Relaxed crystal structures

Cu2HfO3 (P4/nmm), relaxed in r2SCAN:
{"group": "P4/nmm", "origin": 2, "cell": {"a": 3.936, "c": 10.287}, "sites": [["Cu", "2a", 0.75, 0.25, 0], ["Cu", "2b", 0.75, 0.25, 0.5], ["Hf", "2c", 0.25, 0.25, 0.2367], ["O", "2c", 0.25, 0.25, 0.4281], ["O", "4f", 0.75, 0.25, 0.1787]]}

Cu2HfO3 (C2/m), relaxed in r2SCAN:
{"group": "C2/m", "cell": {"a": 5.638, "b": 9.62, "c": 6.133, "beta": 108.34}, "sites": [["Hf", "4g", 0, 0.3326, 0], ["Cu", "2a", 0, 0, 0], ["Cu", "2d", 0.5, 0, 0.5], ["Cu", "4h", 0, 0.1783, 0.5], ["O", "4i", 0.4396, 0, 0.1905], ["O", "8j", 0.8802, 0.181, 0.1859]]}

Cu2HfO3 (P-1), relaxed in r2SCAN:
{"group": "P-1", "cell": {"a": 4.93, "b": 5.338, "c": 32.805, "alpha": 90.71, "beta": 89.88, "gamma": 90.79}, "sites": [["Hf", "2i", 0.248, 0.0454, 0.0334], ["Hf", "2i", 0.6827, 0.5419, 0.045], ["Hf", "2i", 0.1756, 0.4694, 0.1121], ["Hf", "2i", 0.6139, 0.9668, 0.1223], ["Hf", "2i", 0.1104, 0.0742, 0.1857], ["Hf", "2i", 0.5799, 0.5447, 0.2004], ["O", "2i", 0.5579, 0.2625, 0.0019], ["O", "2i", 0.8873, 0.8643, 0.0282], ["O", "2i", 0.0443, 0.3692, 0.0498], ["O", "2i", 0.3738, 0.7661, 0.0768], ["O", "2i", 0.4861, 0.2431, 0.0802], ["O", "2i", 0.8163, 0.6403, 0.1065], ["O", "2i", 0.9883, 0.1277, 0.1233], ["O", "2i", 0.312, 0.749, 0.1578], ["O", "2i", 0.4286, 0.2712, 0.1571], ["O", "2i", 0.7608, 0.8829, 0.1836], ["O", "2i", 0.9271, 0.403, 0.1899], ["O", "2i", 0.3202, 0.2411, 0.236], ["O", "2i", 0.6649, 0.6594, 0.2585], ["Cu", "2i", 0.497, 0.9634, 0.2541], ["Cu", "2i", 0.0745, 0.2388, 0.2809], ["Cu", "2i", 0.9757, 0.726, 0.289], ["O", "2i", 0.7945, 0.2411, 0.3209], ["O", "2i", 0.2572, 0.7406, 0.3278], ["Cu", "2i", 0.5189, 0.4862, 0.3241], ["Cu", "2i", 0.5205, 0.9995, 0.33], ["Cu", "2i", 0.0187, 0.2425, 0.3662], ["Cu", "2i", 0.0088, 0.7426, 0.3706], ["O", "2i", 0.2386, 0.2409, 0.4123], ["O", "2i", 0.76, 0.7465, 0.4132], ["Cu", "2i", 0.5003, 0.493, 0.412], ["Cu", "2i", 0.5006, 0.9948, 0.4129], ["Cu", "2i", -0.0012, 0.247, 0.4559], ["Cu", "2i", -0.001, 0.7469, 0.4569], ["O", "2i", 0.7601, 0.2528, 0.4997], ["Cu", "1f", 0.5, 0, 0.5], ["Cu", "1h", 0.5, 0.5, 0.5]]}

Cu2HfO3 (C2/c), relaxed in r2SCAN:
{"group": "C2/c", "cell": {"a": 15.684, "b": 7.562, "c": 5.356, "beta": 101.66}, "sites": [["Hf", "8f", 0.0846, 0.8712, 0.1201], ["O", "4e", 0, 0.0637, 0.25], ["O", "4e", 0, 0.717, 0.25], ["O", "8f", 0.1588, 0.9225, 0.4644], ["O", "8f", 0.1369, 0.6666, 0.9448], ["Cu", "8f", 0.1413, 0.4858, 0.1817], ["Cu", "4c", 0.25, 0.25, 0], ["Cu", "4d", 0.25, 0.25, 0.5]]}

Cu2HfO3 (P-1), relaxed in r2SCAN:
{"group": "P-1", "cell": {"a": 5.099, "b": 5.209, "c": 27.094, "alpha": 89.24, "beta": 89.94, "gamma": 90.4}, "sites": [["Hf", "2i", 0.2395, 0.0397, 0.0408], ["Hf", "2i", 0.6755, 0.5379, 0.0563], ["Hf", "2i", 0.1546, 0.452, 0.1378], ["Hf", "2i", 0.5816, 0.9447, 0.1536], ["Hf", "2i", 0.0777, 0.0081, 0.23], ["O", "2i", 0.5456, 0.2557, 0.005], ["O", "2i", 0.9151, 0.8134, 0.027], ["O", "2i", -0.0033, 0.308, 0.0708], ["O", "2i", 0.369, 0.7456, 0.091], ["O", "2i", 0.4579, 0.2335, 0.1017], ["O", "2i", 0.8275, 0.68, 0.1243], ["O", "2i", 0.8887, 0.2035, 0.1714], ["O", "2i", 0.2612, 0.7509, 0.1844], ["O", "2i", 0.3661, 0.2387, 0.1969], ["O", "2i", 0.7459, 0.8078, 0.2234], ["Cu", "2i", 0.6359, 0.4555, 0.2244], ["O", "2i", 0.9, 0.2637, 0.2818], ["O", "2i", 0.2849, 0.8795, 0.2942], ["Cu", "2i", 0.5851, 0.0964, 0.2962], ["Cu", "2i", 0.4318, 0.543, 0.3023], ["Cu", "2i", 0.0763, 0.2873, 0.3411], ["Cu", "2i", 0.0423, 0.7875, 0.3444], ["O", "2i", 0.2602, 0.2507, 0.4006], ["O", "2i", 0.7806, 0.7514, 0.3926], ["Cu", "2i", 0.5249, 0.0043, 0.3971], ["Cu", "2i", 0.5196, 0.5014, 0.3944], ["Cu", "2i", 0.0051, 0.2509, 0.4497], ["Cu", "2i", 0.0066, 0.7498, 0.4465], ["O", "2i", 0.7597, 0.2517, 0.5007], ["Cu", "1f", 0.5, 0, 0.5], ["Cu", "1h", 0.5, 0.5, 0.5]]}

Cu2HfO3 (C2), relaxed in r2SCAN:
{"group": "C2", "cell": {"a": 65.111, "b": 5.218, "c": 5.083, "beta": 89.34}, "sites": [["Hf", "4c", 0.2468, 0.957, 0.7175], ["Hf", "4c", 0.2129, 0.0423, 0.2033], ["Hf", "4c", 0.2065, 0.5426, 0.6396], ["Hf", "4c", 0.1725, 0.4619, 0.1259], ["Hf", "4c", 0.166, 0.9556, 0.5531], ["Hf", "4c", 0.1342, 0.0243, 0.0543], ["O", "4c", 0.2319, 0.7432, 0.4138], ["O", "4c", 0.2415, 0.1778, 0.0475], ["O", "4c", 0.2278, 0.2568, 0.5075], ["O", "4c", 0.2182, 0.8209, 0.8741], ["O", "4c", 0.2007, 0.3172, 0.9654], ["O", "4c", 0.1919, 0.753, 0.3348], ["O", "4c", 0.1876, 0.2405, 0.4276], ["O", "4c", 0.178, 0.6861, 0.7954], ["O", "4c", 0.1588, 0.2129, 0.8633], ["O", "4c", 0.1531, 0.7634, 0.2354], ["O", "4c", 0.1478, 0.2523, 0.3413], ["O", "4c", 0.1368, 0.8242, 0.7224], ["Cu", "4c", 0.1365, 0.4737, 0.6106], ["O", "4c", 0.1126, 0.2846, 0.8786], ["O", "4c", 0.1073, 0.9002, 0.2663], ["Cu", "4c", 0.1065, 0.1165, 0.5663], ["Cu", "4c", 0.1039, 0.5646, 0.4157], ["Cu", "4c", 0.088, 0.3124, 0.0602], ["Cu", "4c", 0.0865, 0.8127, 0.0266], ["O", "4c", 0.0632, 0.2806, 0.2483], ["O", "4c", 0.0663, 0.7778, 0.7687], ["Cu", "4c", 0.0645, 0.0322, 0.5127], ["Cu", "4c", 0.0656, 0.5291, 0.5081], ["Cu", "4c", 0.0428, 0.2803, 0.9955], ["Cu", "4c", 0.0438, 0.7791, 0.9972], ["O", "4c", 0.0215, 0.2805, 0.7541], ["O", "4c", 0.0218, 0.7804, 0.234], ["Cu", "4c", 0.0216, 0.029, 0.4957], ["Cu", "4c", 0.0216, 0.5316, 0.4955], ["Cu", "2a", 0, 0.2802, 0], ["Cu", "2a", 0, 0.7802, 0]]}

Cu2HfO3 (P-1), relaxed in r2SCAN:
{"group": "P-1", "cell": {"a": 5.073, "b": 5.317, "c": 32.663, "alpha": 90.62, "beta": 85.16, "gamma": 98.95}, "sites": [["Hf", "2i", 0.2735, 0.208, 0.0067], ["Hf", "2i", 0.236, 0.707, 0.0729], ["Hf", "2i", 0.6754, 0.2917, 0.0866], ["Hf", "2i", 0.6313, 0.7933, 0.1521], ["Hf", "2i", 0.1861, 0.2069, 0.1678], ["Hf", "2i", 0.1514, 0.704, 0.2318], ["O", "2i", 0.0583, 0.8414, 0.0259], ["O", "2i", 0.5333, 0.5203, 0.0385], ["O", "2i", 0.5323, 0.0211, 0.0411], ["O", "2i", 0.0425, 0.3398, 0.054], ["O", "2i", 0.8716, 0.6583, 0.1059], ["O", "2i", 0.3782, 0.9788, 0.1174], ["O", "2i", 0.3799, 0.476, 0.1208], ["O", "2i", 0.8501, 0.1618, 0.1356], ["O", "2i", 0.9427, 0.8334, 0.1903], ["O", "2i", 0.4323, 0.5369, 0.1959], ["O", "2i", 0.4219, 0.0015, 0.1981], ["O", "2i", 1.0098, 0.3273, 0.2214], ["Cu", "2i", 0.65, 0.3145, 0.2174], ["O", "2i", 0.8751, 0.5615, 0.2887], ["O", "2i", 0.3394, 0.9501, 0.282], ["Cu", "2i", 0.6024, 0.7563, 0.2916], ["Cu", "2i", 0.6017, 0.2545, 0.2901], ["Cu", "2i", 0.0898, 0.5056, 0.3306], ["Cu", "2i", 0.0967, 0.0064, 0.3266], ["O", "2i", 0.3127, 0.4715, 0.3729], ["O", "2i", 0.8377, 0.0364, 0.3707], ["Cu", "2i", 0.5727, 0.2515, 0.3715], ["Cu", "2i", 0.5737, 0.7545, 0.3731], ["Cu", "2i", 0.0464, 0.5005, 0.4152], ["Cu", "2i", 0.0499, 0.0014, 0.4137], ["O", "2i", 0.7813, 0.5309, 0.4576], ["O", "2i", 0.261, 0.9681, 0.4571], ["Cu", "2i", 0.5215, 0.2493, 0.4574], ["Cu", "2i", 0.5224, 0.7507, 0.4573], ["Cu", "1b", 0, 0, 0.5], ["Cu", "1g", 0, 0.5, 0.5]]}

Cu2HfO3 (P63cm), relaxed in r2SCAN:
{"group": "P6_3cm", "cell": {"a": 5.613, "c": 11.804}, "sites": [["Hf", "4b", "1/3", "2/3", 0], ["Cu", "2a", 0, 0, 0.1234], ["O", "6c", 0.3631, 0, 0.0981], ["O", "6c", 0.3941, 0, 0.4077], ["Cu", "6c", 0.3738, 0, 0.2537]]}

Cu2HfO3 (P-62m), relaxed in r2SCAN:
{"group": "P-62m", "cell": {"a": 5.61, "c": 11.81}, "sites": [["Hf", "4h", "1/3", "2/3", 0.2557], ["Cu", "2e", 0, 0, 0.1146], ["Cu", "3f", 0.3842, 0, 0], ["Cu", "3g", 0.6142, 0, 0.5], ["O", "6i", 0.3676, 0, 0.1549], ["O", "6i", 0.6118, 0, 0.3453]]}

Cu2HfO3 (R3c), relaxed in r2SCAN:
{"group": "R3c", "cell": {"a": 5.62, "c": 35.25}, "sites": [["Hf", "6a", 0, 0, 0.3333], ["Hf", "6a", 0, 0, 0.6648], ["Cu", "6a", 0, 0, 0.0371], ["O", "18b", 0.3676, 0.0018, 0.0319], ["O", "18b", 0.6092, -0.0024, 0.9684], ["Cu", "18b", 0.3595, 0.0305, 0.0838]]}

HfO2 (P-31m), relaxed in r2SCAN:
{"group": "P-31m", "cell": {"a": 5.322, "c": 4.527}, "sites": [["Hf", "2c", "1/3", "2/3", 0], ["Hf", "1b", 0, 0, 0.5], ["O", "6k", 0.3316, 0, 0.2405]]}

Cu2HfO3 (P21/c), relaxed in r2SCAN:
{"group": "P2_1/c", "cell": {"a": 17.608, "b": 5.833, "c": 6.051, "beta": 93.29}, "sites": [["Cu", "4e", 0.0005, 0.2397, 0.2494], ["Cu", "4e", 0.1144, 0.4993, 0.9915], ["Cu", "4e", 0.1217, 0.4981, 0.5242], ["Cu", "4e", 0.2177, 0.6962, 0.2517], ["Hf", "4e", 0.296, 0.1443, 0.3834], ["Hf", "4e", 0.4316, 0.6361, 0.6249], ["O", "4e", 0.0638, 0.0095, 0.7562], ["O", "4e", 0.1882, 0.5014, 0.776], ["O", "4e", 0.2562, 0.0849, 0.6923], ["O", "4e", 0.3497, 0.1121, 0.0752], ["O", "4e", 0.3752, 0.622, 0.9267], ["O", "4e", 0.4859, 0.6151, 0.3191]]}

Cu2HfO3 (P21/c), relaxed in r2SCAN:
{"group": "P2_1/c", "cell": {"a": 26.954, "b": 5.788, "c": 6.044, "beta": 86.32}, "sites": [["Cu", "2a", 0, 0, 0], ["Cu", "2c", 0, 0, 0.5], ["O", "4e", 0.0388, 0.5061, 0.7389], ["Cu", "4e", 0.0817, 0.2415, 0.2275], ["Cu", "4e", 0.0814, 0.7452, 0.2281], ["O", "4e", 0.123, 0.0065, 0.7132], ["Cu", "4e", 0.1562, 0.498, 0.9303], ["Cu", "4e", 0.1609, 0.4969, 0.4611], ["O", "4e", 0.2045, 0.4988, 0.6892], ["Cu", "4e", 0.2238, 0.6973, 0.1538], ["O", "4e", 0.2497, 0.0837, 0.5805], ["Hf", "4e", 0.2756, 0.1433, 0.2574], ["O", "4e", 0.3109, 0.1124, 0.93], ["O", "4e", 0.328, 0.6219, 0.7728], ["Hf", "4e", 0.3649, 0.6344, 0.4509], ["O", "4e", 0.4007, 0.6169, 0.1259], ["O", "4e", 0.4191, 0.1176, 0.9754], ["Hf", "4e", 0.455, 0.1324, 0.6506], ["O", "4e", 0.4909, 0.1183, 0.3261]]}

Cu2HfO3 (P21/c), relaxed in r2SCAN+rVV10:
{"group": "P2_1/c", "cell": {"a": 26.836, "b": 5.774, "c": 6.03, "beta": 86.14}, "sites": [["Cu", "2a", 0, 0, 0], ["Cu", "2c", 0, 0, 0.5], ["O", "4e", 0.0387, 0.5059, 0.7385], ["Cu", "4e", 0.0815, 0.2421, 0.2269], ["Cu", "4e", 0.0813, 0.7453, 0.2277], ["O", "4e", 0.1229, 0.0061, 0.7127], ["Cu", "4e", 0.1557, 0.497, 0.929], ["Cu", "4e", 0.1606, 0.4955, 0.4605], ["O", "4e", 0.2042, 0.4969, 0.6878], ["Cu", "4e", 0.2234, 0.6988, 0.1536], ["O", "4e", 0.2491, 0.0828, 0.5807], ["Hf", "4e", 0.2752, 0.1436, 0.2572], ["O", "4e", 0.3105, 0.1119, 0.9293], ["O", "4e", 0.3276, 0.6215, 0.7731], ["Hf", "4e", 0.3647, 0.635, 0.4506], ["O", "4e", 0.4005, 0.6162, 0.1249], ["O", "4e", 0.4189, 0.117, 0.9759], ["Hf", "4e", 0.4549, 0.1329, 0.6506], ["O", "4e", 0.4909, 0.1178, 0.3253]]}
